Relaxed structures: amorphous Si50Ge17Se33

A learned potential made each cell by melting and quenching, and DFT then relaxed it at 0 K.

A cell of the glass, with its volume free (17 Ge, 33 Se and 50 Si atoms), relaxed in r2SCAN+rVV10:
100
Lattice="13.633 0 0 0 13.633 0 0 0 13.633" pbc="T T T"
Se 5.218 0.453 0.18
Ge 7.788 11.407 0.243
Si 11.444 11.502 0.26
Ge 0.073 4.025 0.396
Si 9.03 5.484 0.384
Si 9.7 9.926 0.417
Se 6.965 6.485 0.704
Si 10.774 0.081 0.815
Si 12.905 8.094 0.862
Se 5.932 10.321 1.323
Si 12.792 5.875 1.721
Si 8.699 13.133 1.725
Si 12.669 10.329 1.845
Ge 7.249 2.92 1.934
Se 1.202 11.079 1.924
Si 6.657 0.64 1.985
Si 0.506 2.413 2.105
Se 2.25 0.908 2.288
Se 3.991 4.178 2.279
Si 6.182 5.003 2.348
Ge 10.502 5.498 2.327
Si 12.379 0.837 2.392
Si 9.406 9.297 2.743
Si 0.585 13.051 2.893
Se 3.483 8.197 3.281
Si 7.093 9.837 3.257
Si 10.977 10.895 3.491
Si 0.147 5.853 3.837
Si 10.132 7.35 3.801
Ge 9.692 12.953 3.914
Si 10.286 3.775 4.033
Se 5.87 13.427 3.991
Se 8.277 2.696 4.072
Si 0.229 3.489 4.213
Si 11.901 2.087 4.343
Si 5.602 8.196 4.319
Si 6.704 6.116 4.363
Si 2.366 6.503 4.4
Si 7.596 11.863 4.367
Si 3.51 4.465 4.545
Si 12.234 7.262 5.005
Se 0.499 12.648 5.16
Si 12.394 11.055 5.313
Se 2.1 2.926 5.479
Ge 8.562 6.988 5.609
Se 13.54 9.103 5.634
Si 9.906 5.033 6.016
Ge 5.323 5.085 5.993
Si 11.187 1.018 6.336
Se 5.233 8.831 6.545
Se 1.958 6.872 6.633
Se 7.418 11.128 6.56
Se 8.946 1.342 6.936
Se 11.838 5.959 6.915
Si 11.386 12.39 6.962
Si 4.184 6.891 7.058
Se 5.476 1.78 7.222
Se 10.325 9.111 7.55
Si 8.928 3.572 7.615
Si 9.435 11.231 7.638
Ge 6.484 3.888 7.807
Se 12.377 2.253 7.874
Ge 6.847 13.556 8.376
Ge 3.368 1.411 8.59
Se 12.853 12.424 8.727
Se 0.768 4.49 8.872
Se 4.404 12.684 8.96
Ge 3.836 6.65 9.427
Si 12.098 0.792 9.632
Se 2.366 8.748 9.68
Si 10.064 9.26 9.787
Ge 9.64 3.501 9.922
Se 8.913 11.28 9.903
Si 5.926 4.195 10.198
Ge 2.524 4.833 10.414
Se 8.857 7.388 10.411
Si 13.318 5.715 10.46
Si 9.975 1.206 10.62
Ge 7.573 0.841 10.664
Se 4.013 2.873 10.678
Ge 0.202 8.092 10.771
Se 5.593 9.768 10.82
Se 5.599 6.308 11.009
Si 11.289 4.804 11.078
Si 11.949 9.528 11.134
Si 4.913 11.968 11.083
Se 13.585 1.548 11.266
Si 7.673 3.178 11.327
Si 3.469 9.607 11.601
Se 12.453 11.627 11.844
Se 2.852 11.727 12.087
Si 10.099 6.496 12.18
Si 6.625 13 12.346
Si 12.218 3.086 12.416
Ge 1.177 5.421 12.4
Si 10.418 1.743 12.878
Si 1.093 7.736 12.998
Si 11.135 8.371 12.985
Se 3.279 8.315 13.423
Ge 8.604 3.203 13.538

A cell of the glass, with its volume free (17 Ge, 33 Se and 50 Si atoms), relaxed in r2SCAN+rVV10:
100
Lattice="13.5145 0 0 0 13.5145 0 0 0 13.5145" pbc="T T T"
Si 7.155 4.118 0.112
Si 8.14 7.779 0.337
Si 4.465 1.313 0.447
Ge 4.774 3.808 0.428
Si 6.222 9.087 0.817
Ge 8.372 12.276 0.799
Si 12.867 2.574 0.854
Ge 5.09 6.93 1.067
Ge 2.761 7.925 1.144
Si 10.749 1.733 1.411
Si 2.552 11.559 1.49
Si 12.056 11.707 1.632
Si 0.564 12.81 1.625
Se 0.977 6.427 1.671
Se 9.223 6.789 2.112
Si 10.243 13.063 2.059
Ge 8.25 4.63 2.172
Si 7.052 10.829 2.16
Si 3.783 13.399 2.279
Ge 3.986 4.239 2.757
Se 2.937 9.716 2.875
Se 6.874 1.207 3.033
Si 0.195 2.998 2.965
Si 9.905 3.184 3.06
Si 1.696 4.81 3.211
Se 12.001 10.014 3.213
Si 5.782 12.555 3.152
Si 0.554 0.727 3.501
Se 5.026 6.388 3.567
Se 8.108 9.666 3.832
Ge 6.812 4.645 4.144
Si 11.858 3.818 4.204
Se 2.744 0.527 4.27
Ge 0.835 8.395 4.275
Si 8.756 1.615 4.413
Ge 5.163 2.719 4.443
Se 12.263 6.067 4.404
Si 10.139 13.237 4.372
Si 12.437 13.474 5.06
Si 1.015 5.899 5.213
Se 5.243 11.852 5.214
Si 12.733 11.103 5.266
Se 8.459 5.504 5.725
Si 7.177 10.708 5.665
Se 1.121 10.201 6.045
Si 9.199 11.822 6.031
Si 8.029 1.89 6.638
Ge 11.763 3.441 6.602
Se 10.646 8.123 6.646
Si 10.983 10.387 6.709
Se 12.771 1.145 6.981
Se 5.79 1.534 7.027
Se 6.886 8.897 6.983
Si 9.274 3.802 7.105
Ge 0.617 4.614 7.362
Se 9.443 0.188 7.496
Se 3.369 4.806 8.153
Se 0.516 7.007 8.258
Se 5.317 11.493 8.334
Se 6.5 5.42 8.841
Si 10.555 8.348 8.938
Se 11.412 10.503 8.989
Se 3.417 8.591 9.149
Si 6.856 9.768 9.149
Si 8.486 4.333 9.291
Ge 5.42 1.612 9.439
Si 2.382 6.565 9.405
Ge 8.953 0.106 9.886
Se 11.786 2.712 9.949
Si 3.818 3.348 9.909
Se 8.554 8.152 9.917
Se 0.696 12.221 10.061
Si 4.739 12.831 10.061
Ge 7.648 2.21 10.206
Se 11.561 6.674 10.186
Se 1.878 2.307 10.471
Si 5.288 8.593 10.501
Ge 8.137 11.398 10.53
Si 9.648 5.554 10.947
Si 5.961 6.347 10.912
Si 10.989 0.797 10.951
Si 2.705 12.408 11.186
Se 2.075 5.87 11.55
Ge 4.23 4.857 11.719
Si 6.155 12.076 11.737
Si 12.848 13.118 11.669
Si 10.909 3.795 11.83
Ge 2.646 0.97 12.347
Si 7.775 6.015 12.347
Si 5.211 10.018 12.44
Si 7.705 2.094 12.564
Si 9.45 10.96 12.566
Si 9.97 1.891 12.781
Si 3.016 10.743 12.841
Se 11.893 11.201 12.767
Se 1.526 9.015 12.892
Si 6.576 0.194 13.329
Si 0.489 0.787 13.344
Se 12.502 4.556 13.275
Se 10.061 8.884 13.302

A cell of the glass, with its volume free (17 Ge, 33 Se and 50 Si atoms), relaxed in r2SCAN+rVV10:
100
Lattice="13.3518 0 0 0 13.3518 0 0 0 13.3518" pbc="T T T"
Si 10.56 12.564 0.145
Se 3.466 13.309 0.225
Si 8.373 8.961 0.281
Ge 10.703 1.636 0.433
Si 8.321 1.693 0.626
Si 11.818 6.356 0.763
Se 12.765 12.209 0.762
Si 6.183 8.378 0.875
Si 12.518 9.979 0.886
Si 7.353 3.824 1.007
Se 2.68 5.931 1.003
Si 4.79 10.222 1.17
Si 9.055 11.082 1.233
Si 5.376 12.537 1.201
Si 9.952 7.719 1.529
Se 0.754 8.549 1.637
Si 5.242 3.182 1.782
Se 12.901 4.43 1.971
Si 4.4 5.257 2.377
Si 10.987 2.964 2.514
Se 10.776 9.724 2.49
Ge 6.178 6.93 2.794
Se 8.851 1.055 2.888
Si 8.853 4.22 2.902
Si 7.981 12.218 3.05
Ge 8.629 6.602 3.223
Si 3.921 9.793 3.333
Si 5.849 13.14 3.371
Si 1.628 9.474 3.607
Se 0.655 11.5 3.717
Se 2.199 1.491 3.821
Si 5.762 2.106 3.844
Si 0.713 4.767 4.009
Se 11.87 1.597 4.216
Si 3.091 4.885 4.308
Ge 5.03 8.095 4.575
Ge 4.328 11.768 4.58
Si 7.668 3.209 4.719
Si 0.411 2.629 4.878
Si 8.823 11.358 5.008
Si 3.822 2.743 5.099
Se 11.096 11.735 5.129
Se 12.949 6.386 5.15
Ge 2.069 12.704 5.249
Se 9.456 7.384 5.369
Si 1.316 7.915 5.396
Si 3.336 6.772 5.646
Se 6.324 4.918 5.741
Si 8.45 9.341 6.055
Ge 9.211 2.17 6.406
Si 6.193 9.053 6.414
Se 8.024 12.637 6.766
Se 10.62 4.233 6.868
Se 4.896 10.909 6.853
Si 0.461 0.007 7.049
Si 0.838 2.318 7.134
Si 10.31 12.266 7.212
Se 0.77 9.092 7.296
Si 3.171 2.52 7.413
Si 12.014 2.846 7.975
Si 6.436 4.241 7.953
Ge 3.69 6.652 8.012
Ge 9.559 10.168 8.105
Si 11.756 0.473 8.171
Se 7.427 2.308 8.227
Se 7.88 6.226 8.385
Ge 5.88 7.737 8.405
Se 3.891 0.67 8.598
Ge 4.105 4.337 8.726
Se 11.005 8.293 8.654
Ge 2.029 12.421 8.658
Si 3.388 10.358 8.855
Si 2.202 8.325 9.005
Se 1.038 4.982 9.575
Si 9.457 7.208 9.95
Ge 12.296 3.867 10.118
Se 6.576 12.016 10.054
Si 8.627 10.973 10.205
Si 12.312 13.183 10.369
Se 9.591 1.36 10.623
Si 6.114 8.413 10.675
Ge 4.853 10.427 10.75
Se 0.934 12.119 10.758
Si 1.485 6.879 10.876
Ge 11.09 5.802 10.969
Si 3.772 3.979 11.102
Si 10.221 12.517 11.161
Ge 8.351 8.883 11.264
Ge 11.851 1.895 11.582
Se 5.509 2.514 11.57
Si 12.773 7.159 12.04
Se 12.037 9.361 12.08
Si 3.426 6.088 12.165
Se 2.137 2.821 12.261
Si 5.536 7.007 12.434
Se 7.319 5.462 12.606
Se 3.344 10.12 12.73
Se 10.401 4.826 13.094
Se 7.251 13.145 13.149
Si 4.08 2.113 13.316

A cell of the glass, with its volume free (17 Ge, 33 Se and 50 Si atoms), relaxed in r2SCAN+rVV10:
100
Lattice="13.4518 0 0 0 13.4518 0 0 0 13.4518" pbc="T T T"
Se 7.582 0.069 0.092
Si 3.254 2.367 0.399
Se 11.064 12.957 0.523
Se 0.622 9.65 0.831
Si 5.504 13.1 1.007
Si 4.737 4.057 1.088
Ge 2.191 6.394 1.134
Ge 10.797 6.472 1.161
Se 6.964 6.566 1.181
Ge 8.743 9.928 1.193
Si 5.317 10.801 1.436
Si 10.894 10.813 1.376
Se 10.544 4.15 1.512
Se 6.739 3.277 1.841
Si 8.857 7.645 1.872
Se 1.784 1.915 2.093
Se 3.441 10.408 2.647
Se 12.563 7.152 2.673
Ge 5.996 1.234 2.831
Si 3.513 5.068 2.79
Se 7.04 10.303 2.843
Ge 2.638 8.084 3.192
Se 8.168 0.218 3.448
Se 11.799 10.891 3.542
Si 2.943 3.028 3.768
Si 10.572 4.193 3.804
Se 4.558 6.724 3.928
Se 11.453 2.082 4.088
Se 8.331 7.33 4.092
Si 11.662 6.251 4.586
Se 3.446 13.209 4.658
Si 4.669 1.74 4.76
Si 9.332 1.69 4.831
Se 8.565 3.831 4.928
Ge 6.671 12.089 5.188
Si 10.11 7.741 5.505
Si 10.706 10.07 5.499
Se 13.311 13.075 5.545
Se 1.539 2.961 5.561
Si 1.81 0.72 5.911
Se 0.058 5.849 5.933
Si 8.856 11.375 6.342
Se 1.032 9.627 6.542
Ge 9.199 0.278 6.752
Se 4.883 10.308 6.935
Ge 5.702 2.506 7.125
Se 6.902 7 7.203
Se 6.843 0.25 7.332
Se 3.012 6.617 7.284
Si 12.358 10.43 7.272
Si 0.882 7.369 7.477
Se 12.006 2.541 7.636
Si 9.199 7.065 7.644
Si 12.615 12.686 7.723
Ge 2.803 11.013 7.949
Ge 2.519 0.04 8.034
Si 10.883 0.678 8.347
Ge 7.959 3.554 8.462
Se 9.987 5.122 8.455
Ge 8.443 10.722 8.692
Si 6.073 10.147 8.944
Se 1.319 3.961 9.004
Ge 4.277 1.344 9.069
Si 6.07 7.861 9.183
Si 9.723 8.747 9.221
Si 0.624 0.046 9.407
Si 11.956 9.47 9.372
Si 13.277 2.296 9.51
Ge 3.873 6.922 9.519
Si 0.075 7.754 9.715
Si 3.059 3.107 10.24
Si 2.61 10.334 10.242
Si 6.936 4.672 10.404
Si 8.428 2.101 10.51
Si 10.546 1.117 10.646
Si 4.573 4.846 10.574
Si 2.152 8.087 10.844
Si 4.812 10.966 10.793
Si 8.613 11.777 10.9
Si 4.977 13.342 10.884
Se 12.37 6.147 10.968
Si 7.22 6.898 10.952
Si 1.057 11.909 11.098
Si 7.254 0.187 11.243
Si 12.351 10.906 11.246
Se 12.015 2.699 11.373
Si 9.122 8.129 11.388
Si 10.713 12.51 11.71
Se 1.776 2.991 12.201
Se 8.056 3.66 12.161
Ge 1.64 5.771 12.282
Si 8.022 10.014 12.349
Si 11.143 7.479 12.454
Si 5.667 9.777 12.734
Ge 4.275 5.671 12.814
Si 5.898 7.43 12.779
Si 3.88 0.329 12.917
Si 12.125 9.526 13.151
Se 1.874 12.62 13.171
Ge 2.691 8.699 13.346

A cell of the glass, with its volume free (17 Ge, 33 Se and 50 Si atoms), relaxed in r2SCAN+rVV10:
100
Lattice="13.4423 0 0 0 13.4423 0 0 0 13.4423" pbc="T T T"
Si 7.323 9.427 0.224
Si 0.117 1.749 0.254
Si 9.001 1.984 0.343
Si 0.575 9.3 0.535
Se 3.944 5.081 1.022
Se 11.698 5.559 1.043
Ge 1.475 11.359 1.4
Si 0.429 4.919 1.6
Si 3.273 7.211 1.745
Se 4.223 11.175 1.859
Se 10.946 11.809 2.001
Si 0.239 2.658 2.398
Se 8.11 9.485 2.386
Se 8.598 1.749 2.546
Ge 10.829 7.573 2.53
Se 8.373 5.474 2.552
Si 13.133 8.463 2.579
Ge 1.251 6.696 2.957
Se 2.301 1.78 3.114
Ge 4.439 8.943 3.103
Ge 10.649 4.563 3.275
Ge 10.443 0.344 3.379
Si 1.356 11.327 3.821
Si 6.657 8.457 3.953
Se 5.494 4.497 4.058
Ge 11.878 2.375 4.253
Si 7.132 6.094 4.333
Se 12.952 10.073 4.321
Si 1.725 0.131 4.636
Se 11.372 6.346 4.69
Si 3.016 9.969 4.766
Se 7.08 12.893 4.794
Si 9.316 12.389 5.074
Si 1.692 6.152 5.208
Se 9.612 10.104 5.281
Ge 3.883 5.23 5.612
Se 3.708 0.122 5.763
Si 7.46 9.578 5.945
Se 0.241 1.227 5.991
Si 2.479 8.146 6.097
Se 9.949 1.942 6.325
Se 8.292 5.587 6.286
Se 4.725 7.449 6.295
Si 3.915 11.375 6.443
Si 6.287 11.544 6.511
Se 0.281 5.079 6.642
Ge 10.35 13.157 7.098
Se 3.724 3.652 7.389
Se 6.927 1.522 7.749
Ge 12.685 0.066 7.907
Si 7.789 8.559 8.065
Ge 10.352 3.6 8.155
Si 1.887 4.742 8.285
Ge 7.134 6.32 8.312
Si 2.047 8.544 8.337
Si 2.582 10.833 8.453
Si 6.89 12.753 8.451
Se 10.018 8.612 8.614
Se 13.261 8.176 8.691
Si 9.124 12.348 9.015
Si 12.155 2.128 9.124
Si 8.393 2.441 9.302
Si 0.585 11.965 9.296
Si 2.915 6.603 9.366
Se 4.338 1.373 9.687
Si 5.17 6.242 9.708
Se 6.629 9.73 9.692
Ge 0.466 3.591 9.926
Si 9.973 10.412 10.033
Se 8.551 5.89 10.217
Si 5.329 12.808 10.232
Si 12.304 10.726 10.492
Si 3.539 11.301 10.528
Ge 9.182 0.629 10.595
Se 12.203 5.218 10.642
Si 7.474 3.967 10.833
Si 13.331 7.189 10.807
Se 5.214 4.402 11.037
Si 11.445 1.075 11.073
Si 5.654 8.106 11.083
Si 1.787 12.728 11.243
Si 3.071 1.202 11.543
Ge 2.046 6.683 11.614
Si 4.114 9.617 11.998
Ge 1.508 2.904 12.061
Si 12.558 8.999 12.103
Ge 11.986 12.449 12.091
Si 9.248 10.062 12.359
Si 6.026 12.988 12.499
Si 8.333 0.068 12.725
Se 10.52 8.223 12.848
Se 11.355 2.469 12.98
Se 6.662 7.337 13.02
Se 8.009 3.901 13.113
Si 1.981 4.913 13.241
Si 2.585 8.347 13.225
Si 0.567 12.921 13.249
Se 4.456 0.993 13.406
Si 5.506 10.873 13.376
Si 10.021 12.015 13.374

A cell of the glass, with its volume free (17 Ge, 33 Se and 50 Si atoms), relaxed in r2SCAN+rVV10:
100
Lattice="13.4603 0 0 0 13.4603 0 0 0 13.4603" pbc="T T T"
Si 3.13 4.73 0.063
Si 5.289 1.708 0.598
Si 6.416 13.164 1.018
Ge 8.672 4.253 1.075
Si 8.671 12.489 1.09
Ge 11.119 1.336 1.203
Se 2.137 2.914 1.22
Se 8.108 10.223 1.178
Se 2.105 9.172 1.398
Si 12.069 11.37 1.418
Si 3.128 6.593 1.501
Si 5.367 7.282 1.467
Ge 1.022 11.419 1.567
Ge 6.389 5.146 1.803
Se 10.36 5.723 2.078
Se 11.279 9.308 2.114
Si 4.078 2.322 2.495
Si 10.469 12.633 2.686
Se 8.72 2.634 2.988
Se 12.356 2.524 3.081
Si 5.535 12.755 3.15
Si 10.47 3.985 3.473
Si 5.686 8.405 3.508
Si 5.045 4.133 3.613
Ge 1.827 12.337 3.589
Si 3.249 5.646 3.681
Si 3.565 0.489 3.764
Si 5.134 10.603 3.897
Si 10.537 10.586 3.927
Si 11.546 0.593 4.217
Se 7.78 7.857 4.302
Se 7.326 13.337 4.507
Se 1.294 4.799 4.633
Se 0.113 8.712 4.65
Si 4.017 7.448 4.923
Si 3.094 10.824 4.95
Si 13.419 12.826 4.917
Si 12.46 10.662 5.317
Se 10.868 5.035 5.4
Ge 8.66 9.876 5.368
Si 6.702 11.334 5.477
Si 2.191 8.804 5.643
Si 5.44 4.092 5.933
Si 3.08 0.81 6.052
Se 10.313 1.075 6.057
Se 0.767 0.974 6.349
Se 7.382 2.978 6.54
Si 4.774 6.214 6.76
Si 3.575 12.122 6.787
Si 1.769 4.365 6.871
Ge 10.845 3.231 7.023
Ge 3.693 2.855 7.073
Ge 8.523 6.273 7.082
Se 11.665 10.925 7.446
Se 5.726 11.746 7.524
Si 9.669 9.745 7.612
Ge 13.138 3.619 7.879
Se 1.978 8.384 7.896
Si 2.729 6.232 7.97
Si 8.761 4.014 8.108
Se 1.921 11.548 8.2
Se 6.297 6.725 8.448
Se 9.934 7.714 8.558
Se 8.631 11.308 9.024
Si 4.658 2.83 9.322
Se 12.477 5.579 9.267
Se 11.209 1.076 9.648
Se 6.35 1.36 9.845
Si 5.301 5.054 9.835
Se 1.487 0.979 9.852
Si 13.123 2.33 9.885
Ge 12.55 8.603 10.057
Se 4.833 9.754 10.061
Ge 3.426 11.854 10.145
Ge 8.098 2.965 10.258
Si 3.305 6.152 10.267
Ge 12.644 11.214 10.66
Si 2.915 2.462 10.898
Si 13.204 4.345 11.057
Si 8.923 10.813 11.242
Si 9.768 1.634 11.393
Si 3.957 8.16 11.44
Si 2.047 4.595 11.46
Si 6.852 4.679 11.495
Ge 1.541 11.16 11.596
Se 10.772 9.466 11.832
Se 7.827 6.706 12.041
Se 0.28 7.598 12.067
Si 9.527 12.885 12.371
Si 2.012 9.015 12.559
Si 7.012 10.146 12.609
Si 5.965 7.989 12.747
Se 5.524 11.925 12.723
Si 11.766 12.218 12.67
Se 13.051 0.763 12.963
Ge 3.188 1.228 13.002
Se 12.051 4.75 12.969
Si 10.45 3.102 13.138
Si 1.575 12.882 13.248
Ge 5.458 3.97 13.313
